Relaxed structures from a DFT study of the etch step (*Si)2(*SiF)SiF + HF(g) → (*Si)2SiF2 + *SiHF (HF breaking the Si-Si dimer bond; doped with As; As in place of a subsurface Si, two bonds from the site) on Si(100)-(2×1), with one F on each dimer atom

They can include metastable forms, forms that only their symmetry keeps from distorting, and reference structures, such as a clean host or a free molecule. Many lattices were held, and may come from another functional. Learned potentials proposed many of the starting structures, and made any amorphous part.

A slab (1 As, 9 F, 17 H and 55 Si atoms, net moment 1 μB), relaxed in r2SCAN+rVV10 with the first 32 atoms held:
82
Lattice="10.8715 0 0 0 10.8715 0 0 0 25" pbc="T T F"
H 0.806 0.806 6.004
H 6.24 0.804 6
H 1.912 1.912 6.004
H 7.35 1.914 6
H 3.523 3.523 6.004
H 8.957 3.522 6
H 4.63 4.63 6.004
H 10.068 4.632 6
H 0.804 6.24 6
H 6.241 6.241 6.004
H 1.914 7.35 6
H 7.348 7.348 6.004
H 3.522 8.957 6
H 8.959 8.959 6.004
H 4.632 10.068 6
H 10.066 10.066 6.004
Si 0 0 6.927
Si 5.436 0 6.927
Si 2.718 2.718 6.927
Si 8.154 2.718 6.927
Si 0 5.436 6.927
Si 5.436 5.436 6.927
Si 2.718 8.154 6.927
Si 8.154 8.154 6.927
Si 4.077 1.359 8.286
Si 9.513 1.359 8.286
Si 1.359 4.077 8.286
Si 6.795 4.077 8.286
Si 4.077 6.795 8.286
Si 9.513 6.795 8.286
Si 1.359 9.513 8.286
Si 6.795 9.513 8.286
Si 8.14 0.014 9.642
Si 5.472 2.686 9.636
Si 10.869 2.73 9.64
Si 8.168 5.409 9.637
Si 2.687 5.47 9.635
Si 0.014 8.139 9.641
Si 5.409 8.168 9.64
Si 2.731 10.868 9.637
Si 4.022 4.021 10.87
Si 6.829 6.826 10.926
Si 9.517 9.516 10.931
Si 1.374 1.369 10.955
Si 9.518 4.074 11.024
Si 4.078 9.527 11.024
Si 6.802 1.354 11.067
Si 1.355 6.802 11.062
As 5.403 5.398 12.249
Si 0.006 0.004 12.258
Si 2.737 2.732 12.292
Si 8.163 8.163 12.275
Si 8.189 2.72 12.415
Si 10.846 5.432 12.42
Si 2.718 8.197 12.405
Si 5.428 10.855 12.432
Si 9.568 1.301 13.719
Si 4.022 1.388 13.713
Si 1.361 4.008 13.69
Si 6.806 4.111 13.72
Si 4.128 6.831 13.699
Si 9.476 6.857 13.718
Si 6.859 9.476 13.72
Si 1.305 9.57 13.721
Si 2.211 0.497 14.919
Si 0.494 2.2 14.921
Si 2.634 5.513 14.93
Si 7.668 5.957 14.892
Si 5.973 7.665 14.897
Si 10.369 8.669 14.912
Si 8.672 10.367 14.915
Si 5.539 2.609 15.02
F 6.657 1.522 15.447
F 1.616 6.572 15.565
F 3.356 4.821 16.168
H 5.012 3.174 16.275
F 2.622 0.124 16.425
F 0.117 2.617 16.423
F 8.016 5.506 16.393
F 5.523 8.012 16.397
F 10.671 8.36 16.454
F 8.377 10.655 16.462

A slab (1 As, 9 F, 17 H and 55 Si atoms, net moment 1 μB), relaxed in r2SCAN+rVV10 with the first 32 atoms held:
82
Lattice="10.8715 0 0 0 10.8715 0 0 0 25" pbc="T T F"
H 0.806 0.806 6.004
H 6.24 0.804 6
H 1.912 1.912 6.004
H 7.35 1.914 6
H 3.523 3.523 6.004
H 8.957 3.522 6
H 4.63 4.63 6.004
H 10.068 4.632 6
H 0.804 6.24 6
H 6.241 6.241 6.004
H 1.914 7.35 6
H 7.348 7.348 6.004
H 3.522 8.957 6
H 8.959 8.959 6.004
H 4.632 10.068 6
H 10.066 10.066 6.004
Si 0 0 6.927
Si 5.436 0 6.927
Si 2.718 2.718 6.927
Si 8.154 2.718 6.927
Si 0 5.436 6.927
Si 5.436 5.436 6.927
Si 2.718 8.154 6.927
Si 8.154 8.154 6.927
Si 4.077 1.359 8.286
Si 9.513 1.359 8.286
Si 1.359 4.077 8.286
Si 6.795 4.077 8.286
Si 4.077 6.795 8.286
Si 9.513 6.795 8.286
Si 1.359 9.513 8.286
Si 6.795 9.513 8.286
Si 8.136 0.016 9.64
Si 5.463 2.69 9.636
Si 10.857 2.735 9.641
Si 8.185 5.405 9.638
Si 2.689 5.466 9.637
Si 0.017 8.133 9.639
Si 5.405 8.183 9.637
Si 2.735 10.857 9.641
Si 1.357 1.357 10.927
Si 4.016 4.018 10.887
Si 6.852 6.852 10.883
Si 9.517 9.513 10.918
Si 6.794 1.355 11.056
Si 9.523 4.076 11.061
Si 1.354 6.794 11.061
Si 4.075 9.519 11.06
As 5.436 5.436 12.191
Si 0 10.865 12.239
Si 2.697 2.708 12.274
Si 8.17 8.169 12.26
Si 5.432 0.005 12.45
Si 8.157 2.714 12.423
Si 2.717 8.154 12.432
Si 0.008 5.432 12.458
Si 9.564 1.298 13.692
Si 4.015 1.412 13.723
Si 1.411 4.018 13.742
Si 6.757 4.115 13.702
Si 4.116 6.751 13.713
Si 9.466 6.855 13.712
Si 6.855 9.469 13.707
Si 1.298 9.558 13.707
Si 2.187 0.501 14.885
Si 0.474 2.206 14.911
Si 4.939 3.218 14.896
Si 3.233 4.924 14.909
Si 7.65 5.951 14.874
Si 5.951 7.655 14.873
Si 10.364 8.664 14.91
Si 8.659 10.376 14.904
F 5.489 2.822 16.35
F 2.578 0.113 16.417
F 0.009 2.554 16.404
F 2.873 5.432 16.384
F 8.009 5.514 16.375
F 5.512 8.026 16.371
F 10.758 8.28 16.417
F 8.268 10.77 16.409
F 2.781 2.684 17.02
H 2.848 1.802 17.31

A slab (1 As, 9 F, 17 H and 55 Si atoms, net moment 1 μB), relaxed in r2SCAN+rVV10 with the first 32 atoms held:
82
Lattice="10.8715 0 0 0 10.8715 0 0 0 25" pbc="T T F"
H 0.806 0.806 6.004
H 6.24 0.804 6
H 1.912 1.912 6.004
H 7.35 1.914 6
H 3.523 3.523 6.004
H 8.957 3.522 6
H 4.63 4.63 6.004
H 10.068 4.632 6
H 0.804 6.24 6
H 6.241 6.241 6.004
H 1.914 7.35 6
H 7.348 7.348 6.004
H 3.522 8.957 6
H 8.959 8.959 6.004
H 4.632 10.068 6
H 10.066 10.066 6.004
Si 0 0 6.927
Si 5.436 0 6.927
Si 2.718 2.718 6.927
Si 8.154 2.718 6.927
Si 0 5.436 6.927
Si 5.436 5.436 6.927
Si 2.718 8.154 6.927
Si 8.154 8.154 6.927
Si 4.077 1.359 8.286
Si 9.513 1.359 8.286
Si 1.359 4.077 8.286
Si 6.795 4.077 8.286
Si 4.077 6.795 8.286
Si 9.513 6.795 8.286
Si 1.359 9.513 8.286
Si 6.795 9.513 8.286
Si 8.135 0.017 9.64
Si 5.464 2.69 9.638
Si 10.856 2.735 9.64
Si 8.184 5.404 9.636
Si 2.691 5.464 9.639
Si 0.017 8.133 9.639
Si 5.406 8.183 9.637
Si 2.734 10.858 9.64
Si 1.355 1.357 10.926
Si 4.016 4.015 10.892
Si 6.854 6.851 10.883
Si 9.516 9.515 10.918
Si 6.796 1.357 11.061
Si 9.52 4.075 11.061
Si 1.354 6.792 11.061
Si 4.076 9.522 11.057
As 5.442 5.432 12.194
Si 10.87 10.868 12.238
Si 2.694 2.704 12.277
Si 8.171 8.169 12.26
Si 8.163 2.711 12.434
Si 2.713 8.162 12.424
Si 5.432 0.006 12.452
Si 0.005 5.428 12.457
Si 9.576 1.299 13.706
Si 4.008 1.405 13.727
Si 1.402 4.011 13.743
Si 6.768 4.115 13.719
Si 4.118 6.763 13.697
Si 9.469 6.857 13.711
Si 6.858 9.47 13.708
Si 1.302 9.571 13.7
Si 2.204 0.483 14.928
Si 0.491 2.196 14.938
Si 4.915 3.238 14.865
Si 3.221 4.945 14.884
Si 7.654 5.961 14.879
Si 5.95 7.658 14.871
Si 10.376 8.665 14.904
Si 8.666 10.372 14.903
F 0.017 2.586 16.416
F 5.344 2.871 16.39
F 2.898 5.462 16.366
F 8.006 5.53 16.384
F 5.513 8.02 16.373
F 10.764 8.275 16.411
F 8.272 10.759 16.411
F 2.622 10.858 16.395
F 2.751 2.716 17.023
H 3.616 2.602 17.344

A slab (1 As, 9 F, 17 H and 55 Si atoms, net moment 1 μB), relaxed in r2SCAN+rVV10 with the first 32 atoms held:
82
Lattice="10.8715 0 0 0 10.8715 0 0 0 25" pbc="T T F"
H 0.806 0.806 6.004
H 6.24 0.804 6
H 1.912 1.912 6.004
H 7.35 1.914 6
H 3.523 3.523 6.004
H 8.958 3.522 6
H 4.63 4.63 6.004
H 10.068 4.632 6
H 0.804 6.24 6
H 6.241 6.241 6.004
H 7.348 7.348 6.004
H 1.914 7.35 6
H 3.522 8.958 6
H 8.959 8.959 6.004
H 4.632 10.068 6
H 10.066 10.066 6.004
Si 0 0 6.927
Si 5.436 0 6.927
Si 2.718 2.718 6.927
Si 8.154 2.718 6.927
Si 0 5.436 6.927
Si 5.436 5.436 6.927
Si 2.718 8.154 6.927
Si 8.154 8.154 6.927
Si 4.077 1.359 8.286
Si 9.513 1.359 8.286
Si 1.359 4.077 8.286
Si 6.795 4.077 8.286
Si 4.077 6.795 8.286
Si 9.513 6.795 8.286
Si 1.359 9.513 8.286
Si 6.795 9.513 8.286
Si 8.139 0.015 9.643
Si 5.471 2.686 9.636
Si 10.869 2.729 9.64
Si 8.169 5.408 9.637
Si 2.687 5.471 9.634
Si 0.013 8.141 9.64
Si 5.411 8.168 9.64
Si 2.732 10.868 9.637
Si 4.021 4.022 10.868
Si 6.829 6.823 10.927
Si 9.516 9.516 10.929
Si 1.375 1.369 10.955
Si 9.518 4.073 11.025
Si 4.083 9.531 11.025
Si 6.803 1.356 11.067
Si 1.355 6.804 11.06
Si 0.008 0.002 12.255
Si 2.737 2.733 12.29
As 5.402 5.398 12.251
Si 8.164 8.161 12.274
Si 8.188 2.72 12.419
Si 10.848 5.432 12.417
Si 2.72 8.198 12.402
Si 5.432 10.859 12.435
Si 9.571 1.297 13.716
Si 4.023 1.394 13.714
Si 1.362 4.009 13.688
Si 6.805 4.115 13.725
Si 4.128 6.834 13.699
Si 9.477 6.854 13.717
Si 6.865 9.477 13.719
Si 1.31 9.569 13.718
Si 2.212 0.497 14.916
Si 0.494 2.201 14.917
Si 2.649 5.499 14.93
Si 7.668 5.962 14.896
Si 5.973 7.671 14.897
Si 10.379 8.661 14.911
Si 8.683 10.36 14.914
Si 5.554 2.597 15.023
F 6.682 1.5 15.403
F 1.642 6.543 15.606
F 3.399 4.78 16.138
H 5.061 3.126 16.307
F 2.62 0.119 16.422
F 0.116 2.621 16.419
F 8.024 5.515 16.396
F 5.515 8.023 16.394
F 10.684 8.348 16.451
F 8.391 10.645 16.462
